Relaxed structures: CdS0.25Se0.4375Te0.3125/GaSb on GaSb(110)

Each layer is strained to the substrate's lattice, and an alloy is one quasirandom cell.

A superlattice of the two layers (Cd32Ga32S8Sb32Se14Te10), relaxed in r2SCAN:
128
Lattice="8.6394 0 0 0 12.218 0 0 0 34.967" pbc="T T T"
Cd 4.254 5.87 0.919
S 2.167 4.335 0.969
Cd 0.065 5.858 0.973
Se 6.465 10.632 0.98
Cd 0.085 12.083 0.996
Se 6.47 4.345 1.095
S 2.177 10.562 1.071
Cd 4.238 12.155 1.087
Cd 2.21 2.783 3.034
Cd 6.482 9.071 3.108
Se 0.029 1.293 3.239
Te 4.266 7.433 3.246
S 4.284 1.298 3.279
Cd 6.423 2.724 3.259
Te 0.045 7.423 3.309
Cd 2.15 9.254 3.333
Te 2.14 4.248 5.431
Se 6.511 4.229 5.48
Cd 4.423 5.831 5.509
S 2.156 10.603 5.517
Te 6.479 10.59 5.458
Cd 0.143 12.163 5.513
Cd 4.173 12.176 5.47
Cd 8.552 5.927 5.655
Cd 6.468 2.787 7.709
Cd 2.097 9.196 7.687
Se 0.02 1.303 7.773
Se 4.294 1.283 7.768
Cd 2.167 2.826 7.823
Te 4.277 7.437 7.766
Se 0.06 7.452 7.806
Cd 6.567 9.003 7.769
S 2.143 4.286 9.891
Se 6.489 4.277 9.907
Cd 0.062 5.781 9.892
S 2.159 10.566 9.887
Se 6.474 10.6 9.869
Cd 0.061 12.01 9.943
Cd 4.253 5.712 9.959
Cd 4.251 12.04 9.984
Cd 2.207 2.782 11.928
Cd 6.482 9.072 11.986
Se 0.024 1.303 12.106
S 4.288 1.299 12.085
Cd 6.424 2.733 12.072
Cd 2.143 9.27 12.099
Te 0.047 7.418 12.161
Te 4.262 7.433 12.155
Te 2.148 4.203 14.333
Se 6.503 4.201 14.304
S 2.157 10.637 14.271
Te 6.479 10.606 14.319
Cd 4.182 12.192 14.299
Cd 4.421 5.794 14.412
Cd 0.135 12.174 14.394
Cd 8.553 5.868 14.497
Cd 2.079 9.266 16.454
Se 4.319 1.335 16.634
Se 0.038 7.483 16.627
Te 4.298 7.514 16.613
Se 8.638 1.359 16.685
Cd 6.466 2.946 16.652
Cd 6.585 9.127 16.701
Cd 2.172 2.899 16.809
Ga 0.003 0.131 18.84
Ga 4.316 0.096 18.788
Sb 6.492 4.722 18.78
Ga 0.004 6.251 18.794
Sb 2.142 10.832 18.752
Sb 6.495 10.848 18.84
Sb 2.146 4.725 18.858
Ga 4.316 6.187 18.906
Sb 0.002 1.729 20.949
Sb 4.32 1.728 20.897
Sb 8.636 7.838 20.918
Ga 2.157 9.361 20.944
Ga 2.155 3.251 21.021
Ga 6.487 3.257 20.967
Sb 4.323 7.84 20.96
Ga 6.482 9.369 21.003
Ga 0 0.183 23.098
Ga 4.32 0.197 23.068
Sb 6.477 4.774 23.132
Ga 0 6.299 23.082
Ga 4.32 6.306 23.114
Sb 2.163 10.879 23.116
Sb 2.163 4.778 23.164
Sb 6.476 10.883 23.155
Sb 4.317 1.718 25.246
Sb 0 7.831 25.249
Sb 0.002 1.719 25.255
Ga 2.16 3.245 25.312
Ga 6.479 3.243 25.292
Sb 4.319 7.832 25.271
Ga 2.16 9.362 25.293
Ga 6.478 9.356 25.309
Ga 0.001 0.199 27.414
Ga 4.319 0.199 27.413
Ga 0 6.297 27.405
Ga 4.319 6.294 27.415
Sb 2.159 4.769 27.469
Sb 6.48 4.768 27.458
Sb 2.159 10.887 27.465
Sb 6.48 10.893 27.456
Sb 4.321 1.72 29.581
Sb 8.637 1.721 29.573
Ga 2.159 3.245 29.637
Ga 6.48 3.257 29.643
Sb 4.323 7.834 29.556
Sb 8.636 7.832 29.558
Ga 2.158 9.353 29.639
Ga 6.48 9.36 29.611
Ga 0.003 0.19 31.717
Ga 4.316 0.182 31.73
Ga 0.004 6.338 31.728
Ga 4.316 6.332 31.712
Sb 2.159 4.803 31.781
Sb 6.48 4.798 31.811
Sb 2.156 10.873 31.824
Sb 6.482 10.875 31.781
Sb 0.015 1.672 33.879
Sb 4.301 1.667 33.898
Ga 6.476 3.141 33.898
Ga 2.16 3.188 33.881
Sb 0.015 7.776 33.933
Sb 4.305 7.782 33.897
Ga 6.479 9.263 33.891
Ga 2.163 9.318 34.003
